Relaxed structures from a DFT study of these cases:
- the reaction O-H* + Ru(EtCp)2 → O-Ru(EtCp)* + EtCpH (Ru(EtCp)2 = bis(ethylcyclopentadienyl)ruthenium) at a full inhibitor layer of (dimethylamino)trimethylsilane (bound by SiMe3(NMe2) + H* → SiC3H9* + C2H7N; 2.5 per nm²), less one molecule per cell, on amorphous HfO2 with 6.7 OH per nm²
- bis(ethylcyclopentadienyl)ruthenium adsorbed on a full inhibitor layer of (dimethylamino)trimethylsilane (bound by SiMe3(NMe2) + H* → SiC3H9* + C2H7N; 2.5 per nm²), less one molecule per cell, on amorphous HfO2 with 6.7 OH per nm²
- the reaction O-[C3H9Si]* + Ru(EtCp)2 → O-Ru(EtCp)* + [C3H9Si]EtCp (Ru(EtCp)2 = bis(ethylcyclopentadienyl)ruthenium) at a full inhibitor layer of (dimethylamino)trimethylsilane (bound by SiMe3(NMe2) + H* → SiC3H9* + C2H7N; 2.5 per nm²), less one molecule per cell, on amorphous HfO2 with 6.7 OH per nm²
- the reaction O-H* + Ru(EtCp)2 → O-Ru(EtCp)* + EtCpH (Ru(EtCp)2 = bis(ethylcyclopentadienyl)ruthenium) at a full inhibitor layer of (dimethylamino)trimethylsilane (bound by SiMe3(NMe2) + H* → SiC3H9* + C2H7N; 2.5 per nm²) on amorphous HfO2 with 6.7 OH per nm²
- bis(ethylcyclopentadienyl)ruthenium adsorbed on a full inhibitor layer of (dimethylamino)trimethylsilane (bound by SiMe3(NMe2) + H* → SiC3H9* + C2H7N; 2.5 per nm²) on amorphous HfO2 with 6.7 OH per nm²
- the reaction O-[C3H9Si]* + Ru(EtCp)2 → O-Ru(EtCp)* + [C3H9Si]EtCp (Ru(EtCp)2 = bis(ethylcyclopentadienyl)ruthenium) at a full inhibitor layer of (dimethylamino)trimethylsilane (bound by SiMe3(NMe2) + H* → SiC3H9* + C2H7N; 2.5 per nm²) on amorphous HfO2 with 6.7 OH per nm²

They can include metastable forms and reference structures, such as a clean host or a free molecule. Learned potentials proposed many of the starting structures, and made any amorphous part.

A slab (C6H30Hf28O63Si2), relaxed in r2SCAN+rVV10 with the first 49 atoms held:
129
Lattice="11.0452 0 0 -0.3012 10.8186 0 0 0 30" pbc="T T F"
H 3.936 6.808 6
O 4.147 7.473 6.655
H 0.503 1.544 7.021
H 2.618 3.776 7.005
O 1.034 0.885 7.479
O 1.971 3.436 7.627
H 6.892 8.544 7.691
O 1.544 9.102 7.87
O 9.528 8.735 8.066
Hf 3.057 7.979 8.209
H 4.377 10.627 8.22
O 2.018 6.307 8.3
O 4.565 9.685 8.312
O 6.901 8.257 8.61
Hf -0.088 9.996 8.559
O 10.165 4.413 8.75
Hf 2.333 1.742 8.914
O 4.261 1.958 8.916
Hf 1.026 4.792 8.981
H 6.879 6.044 8.958
O 9.872 0.572 9.287
O 6.962 5.309 9.578
O 7.571 2.533 9.751
Hf 8.725 8.243 9.782
O 1.72 0.124 9.932
Hf 5.617 9.168 10.042
O 1.548 3.061 10.13
Hf 8.717 4.309 10.109
O 3.958 7.954 10.117
Hf 5.618 2.347 10.356
O 9.403 6.454 10.389
O 10.53 9.066 10.431
O 5.564 0.263 10.567
Hf 8.797 1.012 10.78
O 7.66 9.826 10.836
O 0.983 5.385 10.872
O 5.046 4.194 10.951
O 6.887 7.56 10.973
O 9.74 2.813 11.216
Hf 6.206 5.764 11.69
O 1.466 8.172 11.661
Hf 0.733 10.249 11.7
Hf -0.152 6.857 11.828
Hf 0.517 3.438 11.92
O 7.726 4.499 11.956
O 4.279 2.079 12.061
O 6.846 1.814 12.203
Hf 3.387 7.977 12.179
O 5.192 9.052 12.168
O 9.959 0.168 12.264
O 0.983 1.481 12.341
O 4.176 6.114 12.34
O 2.792 10.178 12.546
Hf 5.161 0.3 12.63
O 10.296 5.04 12.596
Hf 7.388 8.704 12.741
Hf 4.036 3.987 12.789
O 9.406 8.095 12.786
O 2.088 3.902 13.158
O 6.745 6.89 13.468
O 6.696 10.465 13.484
Hf 7.488 3.134 13.604
O 5.791 4.273 13.606
O 0.449 9.908 13.73
O 0.38 6.884 13.921
Hf 10.793 1.068 13.993
O -0.065 3.162 14.224
O 3.006 8.107 14.24
O 8.866 1.735 14.262
O 4.439 0.121 14.522
Hf 10.22 5.163 14.579
Hf 10.152 8.601 14.75
O 8.279 4.703 14.806
O 7.95 8.773 14.828
Hf 2.249 10.079 14.754
H 5.789 4.88 14.924
O 3.195 5.205 15.05
Hf 7.915 0.139 15.139
O 1.577 1.234 15.07
O 6.565 1.878 15.076
O 3.915 2.861 15.176
Hf 1.861 3.341 15.15
Hf 7.409 6.704 15.369
Hf 1.918 6.808 15.384
O 9.632 10.527 15.398
O 9.448 6.848 15.626
O 0.745 5.063 15.808
O 5.869 5.321 15.849
O 0.989 8.625 15.87
Hf 4.916 1.346 16.041
O 3.111 10.69 16.697
O 6.232 10.719 16.69
Hf 4.184 4.691 16.817
O 6.551 7.736 16.875
H 6.125 9.781 16.947
H 10.301 2.981 17.206
O 2.389 3.548 17.231
O 3.006 6.504 17.163
H 0.125 1.444 17.384
H 5.911 7.257 17.415
H 2.516 10.721 17.45
O 5.023 2.793 17.573
H 7.651 4.162 17.702
C 10.903 2.376 17.892
H 8.273 5.788 18.031
H 3.118 6.962 17.998
H 5.471 2.822 18.42
Si 1.361 3.305 18.507
C 7.848 4.891 18.494
O 4.994 5.427 18.512
H 0.348 5.559 18.544
H 10.255 2.117 18.735
H 8.628 4.482 19.142
H 2.648 1.343 19.33
C 0.849 4.923 19.276
Si 6.305 5.306 19.481
H 1.715 5.463 19.666
H 6.714 7.734 19.682
C 2.278 2.274 19.766
H 3.144 2.819 20.15
H 0.162 4.754 20.11
H 5.946 2.937 20.342
C 6.579 6.913 20.389
H 1.642 2.017 20.617
C 6.031 3.948 20.753
H 7.478 6.863 21.01
H 5.737 7.158 21.04
H 5.123 4.136 21.331
H 6.87 3.923 21.453

A slab (C20H48Hf28O63RuSi2), relaxed in r2SCAN+rVV10 with the first 49 atoms held:
162
Lattice="11.0452 0 0 -0.3012 10.8186 0 0 0 32.5" pbc="T T F"
H 3.936 6.808 6
O 4.147 7.473 6.655
H 0.503 1.544 7.021
H 2.618 3.776 7.005
O 1.034 0.885 7.479
O 1.971 3.436 7.627
H 6.892 8.544 7.691
O 1.544 9.102 7.869
O 9.528 8.735 8.066
Hf 3.057 7.979 8.209
H 4.377 10.627 8.22
O 2.018 6.307 8.3
O 4.565 9.685 8.312
O 6.901 8.257 8.61
Hf -0.088 9.996 8.559
O 10.165 4.413 8.75
Hf 2.333 1.742 8.914
O 4.261 1.958 8.916
Hf 1.026 4.792 8.981
H 6.879 6.044 8.958
O 9.872 0.572 9.287
O 6.962 5.309 9.578
O 7.571 2.533 9.751
Hf 8.725 8.243 9.782
O 1.72 0.124 9.932
Hf 5.617 9.168 10.042
O 1.548 3.061 10.13
Hf 8.717 4.309 10.109
O 3.958 7.954 10.117
Hf 5.618 2.347 10.356
O 9.403 6.454 10.389
O 10.53 9.066 10.431
O 5.564 0.263 10.567
Hf 8.797 1.012 10.78
O 7.66 9.826 10.836
O 0.983 5.385 10.872
O 5.046 4.194 10.951
O 6.887 7.56 10.973
O 9.74 2.813 11.216
Hf 6.206 5.764 11.69
O 1.466 8.172 11.661
Hf 0.733 10.249 11.7
Hf -0.152 6.857 11.828
Hf 0.517 3.438 11.92
O 7.726 4.499 11.956
O 4.279 2.079 12.061
O 6.846 1.814 12.203
Hf 3.387 7.977 12.179
O 5.192 9.052 12.168
O 9.929 0.187 12.281
O 4.152 6.111 12.325
O 0.966 1.477 12.351
O 10.287 5.034 12.569
O 2.781 10.189 12.551
Hf 5.183 0.311 12.655
Hf 4.02 4.005 12.751
O 9.384 8.095 12.819
Hf 7.355 8.656 12.785
O 2.083 3.868 13.177
O 6.727 6.845 13.463
O 6.69 10.428 13.541
Hf 7.459 3.111 13.605
O 5.764 4.262 13.587
O 0.426 9.908 13.727
O 0.42 6.873 13.875
Hf 10.75 1.062 14.001
O -0.088 3.151 14.224
O 3.027 8.122 14.235
O 8.826 1.724 14.393
O 4.43 0.099 14.542
Hf 10.256 5.142 14.543
Hf 2.232 10.087 14.738
O 8.301 4.675 14.819
Hf 10.15 8.586 14.754
O 6.436 1.876 14.929
H 5.668 4.955 14.871
O 7.873 8.679 14.948
O 3.208 5.196 15.042
O 1.526 1.232 15.101
Hf 7.85 0.107 15.233
Hf 1.866 3.342 15.175
Hf 1.946 6.81 15.35
O 3.868 2.879 15.351
Hf 7.514 6.565 15.41
O 9.591 10.481 15.392
O 9.544 6.806 15.584
O 0.789 5.08 15.74
O 5.792 5.356 15.802
O 0.983 8.614 15.855
Hf 4.929 1.303 16.089
O 3.053 10.677 16.684
O 6.573 0.183 16.833
Hf 4.176 4.679 16.832
H 8.017 2.576 16.892
O 3.056 6.549 17.13
H 9.962 0.708 17.321
O 2.286 3.705 17.311
H 10.129 3.7 17.277
O 7.351 6.694 17.366
H 2.391 10.775 17.374
O 4.967 2.793 17.608
H 5.105 9.267 17.635
H 10.424 5.349 17.827
H 6.575 6.329 17.814
C 8.339 2.187 17.851
H 3.209 7.052 17.931
C 9.341 1.184 18.068
C 10.524 4.298 18.1
H 7.525 8.38 18.3
H 5.47 2.742 18.424
Si 1.235 3.902 18.572
O 4.984 5.386 18.613
C 5.397 9.117 18.673
Ru 7.421 0.409 18.811
H 3.826 0.774 18.903
H 1.159 1.446 18.856
C 6.893 9.046 18.868
H 9.888 4.113 18.969
H 4.89 8.207 19.033
C 7.806 2.597 19.089
H 2.571 9.273 19.059
H 7.113 3.406 19.237
H 1.439 6.262 19.304
C 9.393 0.967 19.473
C 1.342 2.295 19.52
C 5.113 10.312 19.566
C 4.076 0.133 19.75
C 1.693 5.289 19.732
H 7.906 5.26 19.715
H 2.344 2.184 19.937
C 2.671 9.908 19.944
H 10.057 0.278 19.974
H 2.746 5.293 19.991
C 8.446 1.831 20.121
C 7.216 9.561 20.143
H 1.711 10.395 20.122
Si 5.409 5.415 20.186
H 0.624 2.247 20.339
H 7.427 6.816 20.34
C 7.242 5.745 20.43
H 5.358 2.895 20.543
H 4.117 0.795 20.621
C 6.113 10.373 20.556
H 1.12 5.174 20.658
H 8.128 9.394 20.698
H 2.892 9.263 20.796
H 3.852 3.657 21.03
C 4.937 3.786 21.017
H 3.539 6.947 20.975
H 5.126 7.707 21.135
C 4.586 6.762 21.217
H 7.532 5.443 21.442
H 6.35 0.135 21.465
C 8.305 2.034 21.595
H 9.361 3.936 21.588
H 7.309 2.427 21.811
H 10.367 2.561 22.048
H 8.391 1.073 22.111
C 9.369 2.993 22.137
H 5.275 3.791 22.058
H 4.625 6.462 22.27
H 9.189 3.21 23.191

A slab (C13H38Hf28O63RuSi2), relaxed in r2SCAN+rVV10 with the first 49 atoms held:
145
Lattice="11.0452 0 0 -0.3012 10.8186 0 0 0 32.5" pbc="T T F"
H 3.936 6.808 6
O 4.147 7.473 6.655
H 0.503 1.544 7.021
H 2.618 3.776 7.005
O 1.034 0.885 7.479
O 1.971 3.436 7.627
H 6.892 8.544 7.691
O 1.544 9.102 7.869
O 9.528 8.735 8.066
Hf 3.057 7.979 8.209
H 4.377 10.627 8.22
O 2.018 6.307 8.3
O 4.565 9.685 8.312
O 6.901 8.257 8.61
Hf -0.088 9.996 8.559
O 10.165 4.413 8.75
Hf 2.333 1.742 8.914
O 4.261 1.958 8.916
Hf 1.026 4.792 8.981
H 6.879 6.044 8.958
O 9.872 0.572 9.287
O 6.962 5.309 9.578
O 7.571 2.533 9.751
Hf 8.725 8.243 9.782
O 1.72 0.124 9.932
Hf 5.617 9.168 10.042
O 1.548 3.061 10.13
Hf 8.717 4.309 10.109
O 3.958 7.954 10.117
Hf 5.618 2.347 10.356
O 9.403 6.454 10.389
O 10.53 9.066 10.431
O 5.564 0.263 10.567
Hf 8.797 1.012 10.78
O 7.66 9.826 10.836
O 0.983 5.385 10.872
O 5.046 4.194 10.951
O 6.887 7.56 10.973
O 9.74 2.813 11.216
Hf 6.206 5.764 11.69
O 1.466 8.172 11.661
Hf 0.733 10.249 11.7
Hf -0.152 6.857 11.828
Hf 0.517 3.438 11.92
O 7.726 4.499 11.956
O 4.279 2.079 12.061
O 6.846 1.814 12.203
Hf 3.387 7.977 12.179
O 5.192 9.052 12.168
O 9.933 0.168 12.276
O 0.969 1.473 12.339
O 4.176 6.113 12.337
O 2.785 10.171 12.538
Hf 5.167 0.308 12.641
O 10.295 5.038 12.592
Hf 7.388 8.709 12.74
Hf 4.041 3.996 12.79
O 9.404 8.091 12.793
O 2.097 3.863 13.155
O 6.753 6.883 13.466
O 6.693 10.455 13.493
Hf 7.477 3.124 13.608
O 5.788 4.29 13.626
O 0.442 9.897 13.728
O 0.381 6.871 13.919
Hf 10.771 1.066 13.991
O -0.067 3.161 14.214
O 3.003 8.101 14.239
O 8.862 1.757 14.318
O 4.406 0.122 14.513
Hf 10.232 5.152 14.575
O 8.273 4.727 14.803
Hf 10.155 8.594 14.752
O 7.94 8.746 14.845
Hf 2.241 10.07 14.752
O 6.509 1.872 14.988
H 5.799 4.906 14.952
O 3.207 5.174 15.02
O 1.548 1.223 15.083
Hf 7.886 0.137 15.17
Hf 1.869 3.309 15.151
O 3.915 2.845 15.281
Hf 7.429 6.688 15.345
Hf 1.933 6.787 15.38
O 9.63 10.515 15.385
O 9.454 6.835 15.644
O 0.761 5.054 15.797
O 5.879 5.344 15.885
O 0.976 8.596 15.876
Hf 4.976 1.24 16.087
O 3.088 10.648 16.693
O 6.219 10.721 16.656
Hf 4.18 4.593 16.781
O 6.564 7.736 16.94
O 3.037 6.459 17.136
H 10.618 2.213 17.192
O 2.347 3.536 17.25
H 5.958 7.198 17.468
H 2.506 10.682 17.456
O 5.038 2.719 17.588
H 10.157 3.884 17.58
H 9.775 10.697 17.765
C 10.646 2.988 17.967
H 3.119 6.862 18.002
Ru 7.216 9.509 18.016
H 7.855 4.551 18.392
H 5.442 2.766 18.456
Si 1.345 3.343 18.543
C 9.09 10.31 18.507
O 4.886 5.273 18.56
H 9.674 8.139 18.584
H 7.861 6.294 18.659
H 10.053 2.618 18.809
C 9.035 8.935 18.942
H 1.674 0.934 18.998
H 0.939 5.719 19.043
H 8.142 1.272 19.065
C 7.685 5.33 19.142
C 8.374 0.223 19.195
C 1.947 1.859 19.514
H 3.034 1.873 19.629
C 1.363 4.879 19.599
Si 5.936 5.171 19.791
H 2.384 5.144 19.888
H 8.439 5.204 19.925
C 7.978 8.818 19.884
C 7.345 10.114 20.012
H 6.365 2.706 20.16
H 5.883 0.402 20.42
H 7.679 7.919 20.398
H 1.499 1.813 20.51
H 0.775 4.743 20.51
H 5.384 7.458 20.523
C 5.831 3.511 20.677
H 4.798 3.191 20.839
C 6.198 10.457 20.903
C 5.484 6.496 21.031
H 5.565 9.579 21.041
H 4.517 6.265 21.485
H 6.303 3.592 21.661
H 6.211 6.609 21.839
H 7.592 1.043 22.149
C 6.979 0.147 22.265
H 7.28 10.21 22.77
H 6.132 0.395 22.906

A slab (C6H30Hf28O63Si2), relaxed in r2SCAN+rVV10 with the first 49 atoms held:
129
Lattice="11.0452 0 0 -0.3012 10.8186 0 0 0 30" pbc="T T F"
H 3.936 6.808 6
O 4.147 7.473 6.655
H 0.503 1.544 7.021
H 2.618 3.776 7.005
O 1.034 0.885 7.479
O 1.971 3.436 7.627
H 6.892 8.544 7.691
O 1.544 9.102 7.87
O 9.528 8.735 8.066
Hf 3.057 7.979 8.209
H 4.377 10.627 8.22
O 2.018 6.307 8.3
O 4.565 9.685 8.312
O 6.901 8.257 8.61
Hf -0.088 9.996 8.559
O 10.165 4.413 8.75
Hf 2.333 1.742 8.914
O 4.261 1.958 8.916
Hf 1.026 4.792 8.981
H 6.879 6.044 8.958
O 9.872 0.572 9.287
O 6.962 5.309 9.578
O 7.571 2.533 9.751
Hf 8.725 8.243 9.782
O 1.72 0.124 9.932
Hf 5.617 9.168 10.042
O 1.548 3.061 10.13
Hf 8.717 4.309 10.109
O 3.958 7.954 10.117
Hf 5.618 2.347 10.356
O 9.403 6.454 10.389
O 10.53 9.066 10.431
O 5.564 0.263 10.567
Hf 8.797 1.012 10.78
O 7.66 9.826 10.836
O 0.983 5.385 10.872
O 5.046 4.194 10.951
O 6.887 7.56 10.973
O 9.74 2.813 11.216
Hf 6.206 5.764 11.69
O 1.466 8.172 11.661
Hf 0.733 10.249 11.7
Hf -0.152 6.857 11.828
Hf 0.517 3.438 11.92
O 7.726 4.499 11.956
O 4.279 2.079 12.061
O 6.846 1.814 12.203
Hf 3.387 7.977 12.179
O 5.192 9.052 12.168
O 9.963 0.176 12.264
O 0.994 1.49 12.348
O 4.18 6.121 12.35
Hf 5.16 0.3 12.628
O 10.292 5.043 12.601
O 2.785 10.187 12.55
Hf 7.387 8.706 12.741
Hf 4.043 3.958 12.822
O 9.409 8.103 12.79
O 2.075 3.985 13.154
O 6.753 6.897 13.472
O 6.701 10.472 13.48
Hf 7.494 3.15 13.592
O 5.811 4.31 13.605
O 0.446 9.914 13.731
O 0.381 6.885 13.925
Hf 10.787 1.071 13.994
O -0.059 3.162 14.214
O 3.001 8.112 14.243
O 8.862 1.742 14.272
O 4.467 0.068 14.527
Hf 10.231 5.163 14.586
Hf 10.146 8.613 14.749
O 8.291 4.706 14.822
O 7.948 8.782 14.832
Hf 2.249 10.082 14.754
O 3.884 2.806 14.897
H 5.797 4.888 14.941
O 6.548 1.902 15.048
Hf 7.9 0.152 15.141
O 1.56 1.236 15.079
Hf 1.871 3.339 15.117
O 3.222 5.233 15.111
Hf 7.424 6.715 15.375
Hf 1.906 6.822 15.38
O 9.623 10.536 15.402
O 9.462 6.855 15.63
O 0.764 5.048 15.815
O 5.881 5.334 15.866
O 0.99 8.639 15.869
Hf 4.864 1.418 15.963
O 3.092 10.767 16.689
O 6.204 10.807 16.69
Hf 4.19 4.831 16.877
O 6.608 7.727 16.907
H 6.071 9.891 16.994
O 2.528 3.467 17.178
O 2.94 6.572 17.203
H 0.084 1.521 17.338
H 10.405 3.144 17.299
H 2.766 0.055 17.408
O 5.114 2.933 17.468
H 5.999 7.251 17.487
H 6.003 3.045 17.82
C -0.065 2.442 17.91
H 3.042 7.084 18.007
H 7.758 4.222 18.053
H 8.227 5.904 18.278
Si 1.55 3.179 18.497
O 5.009 5.621 18.526
H 10.362 2.19 18.777
C 7.828 5.025 18.795
H 0.752 5.5 18.76
H 2.377 0.941 19.259
C 1.253 4.776 19.407
H 8.579 4.722 19.531
C 2.421 1.97 19.624
Si 6.199 5.442 19.637
H 3.473 2.237 19.741
H 2.191 5.218 19.755
H 6.681 7.852 19.879
H 5.711 3.094 20.318
H 0.623 4.604 20.284
H 1.962 1.971 20.617
C 6.406 7.047 20.565
C 5.744 4.066 20.819
H 5.478 7.334 21.067
H 4.758 4.241 21.257
H 7.187 6.976 21.325
H 6.462 3.989 21.639

A slab (C20H48Hf28O63RuSi2), relaxed in r2SCAN+rVV10 with the first 49 atoms held:
162
Lattice="11.0452 0 0 -0.3012 10.8186 0 0 0 32.5" pbc="T T F"
H 3.936 6.808 6
O 4.147 7.473 6.655
H 0.503 1.544 7.021
H 2.618 3.776 7.005
O 1.034 0.885 7.479
O 1.971 3.436 7.627
H 6.892 8.544 7.691
O 1.544 9.102 7.869
O 9.528 8.735 8.066
Hf 3.057 7.979 8.209
H 4.377 10.627 8.22
O 2.018 6.307 8.3
O 4.565 9.685 8.312
O 6.901 8.257 8.61
Hf -0.088 9.996 8.559
O 10.165 4.413 8.75
Hf 2.333 1.742 8.914
O 4.261 1.958 8.916
Hf 1.026 4.792 8.981
H 6.879 6.044 8.958
O 9.872 0.572 9.287
O 6.962 5.309 9.578
O 7.571 2.533 9.751
Hf 8.725 8.243 9.782
O 1.72 0.124 9.932
Hf 5.617 9.168 10.042
O 1.548 3.061 10.13
Hf 8.717 4.309 10.109
O 3.958 7.954 10.117
Hf 5.618 2.347 10.356
O 9.403 6.454 10.389
O 10.53 9.066 10.431
O 5.564 0.263 10.567
Hf 8.797 1.012 10.78
O 7.66 9.826 10.836
O 0.983 5.385 10.872
O 5.046 4.194 10.951
O 6.887 7.56 10.973
O 9.74 2.813 11.216
Hf 6.206 5.764 11.69
O 1.466 8.172 11.661
Hf 0.733 10.249 11.7
Hf -0.152 6.857 11.828
Hf 0.517 3.438 11.92
O 7.726 4.499 11.956
O 4.279 2.079 12.061
O 6.846 1.814 12.203
Hf 3.387 7.977 12.179
O 5.192 9.052 12.168
O 9.969 0.179 12.26
O 1.001 1.497 12.353
O 4.188 6.125 12.359
O 2.778 10.183 12.548
Hf 5.161 0.298 12.623
O 10.284 5.049 12.597
Hf 7.389 8.707 12.737
Hf 4.05 3.948 12.829
O 9.407 8.1 12.788
O 2.078 4.04 13.157
O 6.747 6.894 13.468
O 6.711 10.477 13.462
Hf 7.48 3.157 13.593
O 5.804 4.313 13.646
O 0.437 9.911 13.733
O 0.373 6.888 13.938
Hf 10.787 1.078 13.995
O -0.049 3.176 14.2
O 2.991 8.095 14.244
O 8.862 1.755 14.279
O 4.478 0.006 14.518
Hf 10.224 5.169 14.581
O 3.847 2.751 14.808
O 8.28 4.709 14.829
Hf 10.14 8.606 14.752
O 7.944 8.78 14.82
Hf 2.237 10.067 14.753
O 6.542 1.897 15.039
Hf 7.896 0.152 15.128
O 1.539 1.238 15.091
Hf 1.882 3.357 15.111
H 5.757 4.841 15.128
O 3.226 5.206 15.243
Hf 7.394 6.695 15.354
Hf 1.918 6.801 15.4
O 9.616 10.536 15.404
O 9.43 6.853 15.637
O 0.749 5.062 15.818
Hf 4.835 1.412 15.903
O 0.988 8.633 15.879
O 5.878 5.303 16.023
O 3.061 10.804 16.663
O 6.182 10.767 16.657
O 6.5 7.782 16.795
H 10.69 1.813 16.904
H 6.027 9.825 16.865
H 10.138 3.504 17.073
Hf 4.172 4.852 17.095
O 2.464 3.435 17.217
O 2.895 6.607 17.287
H 2.717 0.167 17.351
O 5.054 2.888 17.438
H 6.041 7.29 17.489
C 10.655 2.682 17.567
H 5.943 3.005 17.792
H 2.854 7.149 18.078
Si 1.268 3.108 18.32
H 10.04 2.384 18.423
H 4.31 8.751 18.373
H 1.28 0.681 18.735
H 7.675 2.648 18.724
H 0.593 5.403 18.789
O 4.851 5.419 18.85
H 6.674 1.187 18.884
H 8.31 6.352 18.862
H 6.953 8.581 18.941
H 8.402 1.091 19.112
H 3.067 9.739 19.141
H 4.741 10.283 19.105
C 4.104 9.402 19.225
C 1.678 1.544 19.282
C 7.531 1.723 19.292
C 1.014 4.601 19.402
H 2.738 1.375 19.463
H 4.605 2.124 19.599
C 7.653 6.665 19.664
C 6.957 7.821 19.709
H 1.941 4.976 19.835
H 0.315 4.395 20.218
H 1.176 1.543 20.254
H 3.193 6.477 20.37
C 4.807 2.608 20.541
Ru 5.447 4.699 20.623
C 7.368 2.013 20.774
C 7.366 5.873 20.849
Si 4.367 8.574 20.871
H 2.068 7.679 21.038
C 6.152 7.886 20.956
C 6.115 2.738 21.149
H 2.831 3.454 21.104
C 3.073 7.255 21.126
H 8.229 2.574 21.151
H 8.042 5.111 21.223
H 7.37 1.062 21.324
C 3.881 3.328 21.319
C 6.427 6.568 21.645
H 6.609 8.657 21.601
H 3.154 6.777 22.105
H 4.921 10.676 22.096
C 4.2 9.864 22.224
H 3.203 10.313 22.209
C 5.947 3.494 22.349
C 4.592 3.924 22.421
H 6.741 3.705 23.048
C 6.327 6.56 23.149
H 4.153 4.532 23.199
H 4.353 9.435 23.218
H 6.471 5.558 23.543
H 5.319 6.868 23.452
H 8.365 7.241 23.48
H 7.169 8.533 23.598
C 7.355 7.481 23.819
H 7.323 7.363 24.904

A slab (C10H30Hf28O63RuSi), relaxed in r2SCAN+rVV10 with the first 49 atoms held:
133
Lattice="11.0452 0 0 -0.3012 10.8186 0 0 0 32.5" pbc="T T F"
H 3.936 6.808 6
O 4.147 7.473 6.655
H 0.503 1.544 7.021
H 2.618 3.776 7.005
O 1.034 0.885 7.479
O 1.971 3.436 7.627
H 6.892 8.544 7.691
O 1.544 9.102 7.869
O 9.528 8.735 8.066
Hf 3.057 7.979 8.209
H 4.377 10.627 8.22
O 2.018 6.307 8.3
O 4.565 9.685 8.312
O 6.901 8.257 8.61
Hf -0.088 9.996 8.559
O 10.165 4.413 8.75
Hf 2.333 1.742 8.914
O 4.261 1.958 8.916
Hf 1.026 4.792 8.981
H 6.879 6.044 8.958
O 9.872 0.572 9.287
O 6.962 5.309 9.578
O 7.571 2.533 9.751
Hf 8.725 8.243 9.782
O 1.72 0.124 9.932
Hf 5.617 9.168 10.042
O 1.548 3.061 10.13
Hf 8.717 4.309 10.109
O 3.958 7.954 10.117
Hf 5.618 2.347 10.356
O 9.403 6.454 10.389
O 10.53 9.066 10.431
O 5.564 0.263 10.567
Hf 8.797 1.012 10.78
O 7.66 9.826 10.836
O 0.983 5.385 10.872
O 5.046 4.194 10.951
O 6.887 7.56 10.973
O 9.74 2.813 11.216
Hf 6.206 5.764 11.69
O 1.466 8.172 11.661
Hf 0.733 10.249 11.7
Hf -0.152 6.857 11.828
Hf 0.517 3.438 11.92
O 7.726 4.499 11.956
O 4.279 2.079 12.061
O 6.846 1.814 12.203
Hf 3.387 7.977 12.179
O 5.192 9.052 12.168
O 9.951 0.162 12.267
O 0.978 1.476 12.338
O 4.178 6.112 12.341
O 2.793 10.178 12.547
Hf 5.158 0.301 12.633
O 10.297 5.038 12.595
Hf 7.388 8.703 12.738
Hf 4.04 3.994 12.795
O 9.407 8.09 12.784
O 2.093 3.872 13.147
O 6.74 6.89 13.47
O 6.695 10.463 13.481
Hf 7.484 3.132 13.608
O 5.789 4.271 13.637
O 0.449 9.903 13.728
O 0.382 6.88 13.917
Hf 10.789 1.063 13.99
O -0.068 3.158 14.223
O 3.012 8.104 14.235
O 8.866 1.735 14.264
O 4.439 0.117 14.528
Hf 10.225 5.162 14.579
Hf 10.157 8.597 14.746
O 8.281 4.705 14.812
O 7.955 8.772 14.819
Hf 2.25 10.076 14.756
H 5.816 4.875 14.987
O 3.186 5.175 15.015
Hf 7.918 0.134 15.135
O 1.571 1.224 15.07
O 6.564 1.862 15.072
Hf 1.852 3.327 15.143
O 3.916 2.848 15.212
Hf 7.419 6.703 15.368
Hf 1.933 6.8 15.378
O 9.635 10.524 15.4
O 9.455 6.845 15.628
O 0.749 5.061 15.808
O 5.886 5.328 15.908
O 0.993 8.615 15.865
Hf 4.929 1.325 16.06
O 3.111 10.68 16.702
O 6.243 10.692 16.689
Hf 4.167 4.631 16.788
O 6.647 7.753 16.901
H 6.148 9.746 16.928
O 3.079 6.518 17.103
O 2.367 3.516 17.215
H -0.002 1.615 17.427
H 10.238 3.193 17.355
H 2.51 10.715 17.451
O 5.079 2.776 17.564
H 6.131 7.298 17.587
C 10.843 2.535 17.986
H 3.169 6.903 17.98
H 5.438 2.923 18.442
Si 1.384 3.363 18.539
H 0.562 5.699 18.607
O 4.571 5.125 18.71
H 10.228 2.261 18.848
H 7.506 8.098 19.162
C 1.053 5.024 19.313
H 2.482 1.287 19.373
H 1.994 5.479 19.633
H 8.942 5.91 19.557
C 2.273 2.281 19.776
Ru 5.511 6.189 19.888
C 6.986 7.721 20.031
H 3.226 2.74 20.052
H 5.164 9.023 20.128
H 0.414 4.924 20.194
H 7.713 3.861 20.351
C 5.739 8.204 20.534
C 8.639 5.799 20.602
H 1.685 2.152 20.688
H 9.432 3.791 20.763
C 7.396 6.599 20.819
C 8.499 4.323 20.953
H 9.445 6.246 21.199
C 5.372 7.383 21.645
C 6.395 6.402 21.822
H 8.246 4.182 22.005
H 4.464 7.464 22.223
H 6.375 5.604 22.547
